Relaxed crystal structures

NdB6 (Pm-3m), relaxed in PBE:
{"group": "Pm-3m", "cell": {"a": 4.135}, "sites": [["Nd", "1a", 0, 0, 0], ["B", "6f", 0.1997, 0.5, 0.5]]}

CaB6 (Pm-3m), relaxed in PBE:
{"group": "Pm-3m", "cell": {"a": 4.147}, "sites": [["Ca", "1a", 0, 0, 0], ["B", "6f", 0.2017, 0.5, 0.5]]}

NaB6 (Pm-3m), relaxed in PBE:
{"group": "Pm-3m", "cell": {"a": 4.164}, "sites": [["Na", "1a", 0, 0, 0], ["B", "6f", 0.1979, 0.5, 0.5]]}

LiB6 (Pm-3m), relaxed in PBE:
{"group": "Pm-3m", "cell": {"a": 4.138}, "sites": [["Li", "1a", 0, 0, 0], ["B", "6f", 0.1973, 0.5, 0.5]]}
